Relaxed structures: F-43m SiGe(110) on F-43m AlAs(110)

1 cell of SiGe(110) on 1 of AlAs(110), with [1-10] along [1-10]; the film is strained by +2.5% and +2.5% in the plane and −1.3% along its normal. The learned potential PET-MAD placed the film on the substrate, for up to three pairs of terminations. DFT then relaxed up to 6 Å on each side of the interface, with the rest of the substrate held and the rest of the film rigid, and the same atoms of each slab alone.

The interface (Al9As9Ge12H2Si12), relaxed in r2SCAN+rVV10:
44
Lattice="4.0073 0 0 0 5.6672 0 0 0 53.76" pbc="T T F"
As 2 4.08 6.553
Al 4.004 5.238 7.232
Al 2.004 2.849 8.675
As 4.007 1.425 8.788
As 2.005 4.222 10.752
Al 0.002 5.653 10.791
As 0 1.417 12.774
Al 2.004 2.834 12.774
Al 0 0 14.778
As 2.004 4.25 14.778
As 0 1.417 16.782
Al 2.004 2.834 16.782
As 2.003 4.249 18.788
Al 0 5.663 18.774
As 4.006 1.412 20.763
Al 2.003 2.825 20.79
Al 4.005 0.062 22.811
As 2.001 4.277 22.788
Ge 4.003 1.594 24.749
Si 2 2.968 24.795
Si 4.001 0.197 26.702
Ge 1.998 4.472 26.684
Ge 4 1.625 28.638
Si 1.997 3.023 28.623
Si 4.001 0.184 30.57
Ge 1.996 4.46 30.569
Ge 4 1.626 32.5
Si 1.997 3.018 32.5
Si 4.001 0.184 34.431
Ge 1.996 4.46 34.43
Ge 4 1.626 36.361
Si 1.997 3.018 36.361
Si 4.001 0.184 38.291
Ge 1.996 4.46 38.291
Ge 4 1.626 40.221
Si 1.997 3.018 40.222
Ge 2.002 4.459 42.15
Si 4.004 0.187 42.154
Ge 0.002 1.634 44.077
Si 2.005 3.013 44.081
Si 0.002 0.164 45.965
Ge 2.006 4.498 45.95
H 0.003 0.986 47.213
H 2.007 3.659 47.24

The strained slab of F-43m SiGe(110) alone (Ge12H2Si12), relaxed in r2SCAN+rVV10:
26
Lattice="4.0073 0 0 0 5.6672 0 0 0 35.84" pbc="T T F"
Ge 3.998 1.496 6.609
Si 1.994 2.647 7.329
Si 3.999 0.226 8.691
Ge 1.995 4.538 8.72
Ge 3.996 1.616 10.654
Si 1.993 3.011 10.65
Si 3.995 0.183 12.597
Ge 1.991 4.458 12.596
Ge 3.994 1.625 14.527
Si 1.991 3.017 14.527
Si 3.995 0.183 16.458
Ge 1.991 4.458 16.457
Ge 3.994 1.625 18.388
Si 1.991 3.017 18.388
Si 3.995 0.183 20.319
Ge 1.991 4.458 20.318
Ge 3.994 1.625 22.249
Si 1.991 3.017 22.249
Si 3.998 0.185 24.181
Ge 1.996 4.457 24.177
Ge 4.003 1.633 26.104
Si 1.999 3.012 26.108
Si 4.004 0.163 27.992
Ge 2 4.497 27.977
H 4.005 0.985 29.24
H 2.001 3.658 29.267
